Relaxed structures: amorphous In41Sn36Ga23 oxide

A learned potential made each cell by melting and quenching, and DFT then relaxed it at 0 K.

A cell of the glass, with its volume free (Ga8In16O64Sn14), relaxed in r2SCAN+rVV10:
102
Lattice="10.9729 0 0 0 10.9729 0 0 0 10.9729" pbc="T T T"
In 3.46 3.803 0.222
O 4.756 0.338 0.364
O 5.657 5.371 0.415
O 7.74 7.37 0.722
O 1.404 10.254 0.742
O 3.023 5.877 0.798
Ga 5.901 1.648 0.99
In 0.621 1.326 1.177
O 7.678 3.753 1.185
In 3.694 9.774 1.191
O 9.39 0.953 1.262
O 2.372 2.358 1.307
O 9.781 9.153 1.437
O 5.019 8.077 1.481
O 4.867 3.039 1.746
Sn 0.702 8.483 1.729
O 10.469 3.327 2.086
O 0.804 6.461 2.31
O 6.921 9.911 2.342
O 7.02 1.354 2.433
In 6.152 4.614 2.431
Sn 6.764 7.919 2.382
Sn 8.625 2.622 2.518
O 2.581 8.484 2.475
Sn 8.813 10.507 2.602
Sn 2.823 6.341 2.768
O 3.792 10.924 3.115
In 3.117 2.249 3.226
O 7.363 6.231 3.178
O 1.165 0.841 3.266
Sn 0.204 4.715 3.306
O 4.679 5.844 3.306
O 2.193 4.458 3.5
In 5.742 0.288 3.724
O 0.316 9.013 3.657
O 9.255 1.095 3.872
O 7.701 3.741 3.932
O 8.7 9.01 4.005
O 9.93 6.007 4.153
In 2.121 10.025 4.157
O 5.071 2.247 4.252
O 5.85 8.306 4.309
Ga 10.962 1.526 4.545
O 2.896 7.133 4.645
Ga 10.129 7.868 4.628
O 0.029 3.339 4.834
Sn 8.005 5.454 4.952
Ga 4.813 6.837 4.959
O 2.64 2.111 5.35
O 6.722 10.824 5.442
Sn 7.375 8.876 5.569
O 6.088 5.656 5.737
O 8.565 7.232 5.815
O 0.293 0.344 5.899
Sn 4.676 2.616 6.125
In 1.714 3.889 6.114
O 2.635 9.62 6.145
O 0.005 8.164 6.268
O 1.026 5.776 6.446
Sn 1.976 7.572 6.433
O 3.804 4.3 6.625
O 8.968 4.704 6.581
O 4.019 7.304 6.835
O 6.646 2.432 6.917
O 8.538 9.77 7.014
Ga 7.286 0.62 7.065
O 6.361 8.301 7.139
In 2.042 0.655 7.224
Ga 10.096 10.727 7.222
O 4.085 1.253 7.377
In 9.996 6.518 7.396
Ga 7.945 3.631 7.641
O 1.086 2.674 7.72
In 5.043 5.631 7.681
O 8.93 1.18 7.783
In 4.554 9.109 7.889
O 6.233 10.664 8.316
O 1.62 7.71 8.445
O 0.482 10.623 8.429
O 6.758 4.845 8.466
Ga 7.363 8.955 8.644
O 8.747 7.545 8.844
O 3.267 10.442 8.863
O 10.867 5.523 9.017
O 8.919 3.374 9.234
Sn 0.039 3.489 9.217
In 4.877 0.996 9.32
O 3.72 5.903 9.318
O 5.697 8.221 9.523
In 1.588 9.46 9.683
O 4.752 3.026 9.805
Sn 1.708 6.25 9.875
O 8.48 9.922 9.939
In 8.885 1.076 9.998
O 10.87 1.79 10.249
In 6.769 3.938 10.295
O 1.599 4.255 10.283
O 6.923 1.721 10.383
Sn 9.186 8.17 10.689
O 3.032 8.268 10.695
Sn 4.692 7.01 10.769
O 0.284 7.724 10.798
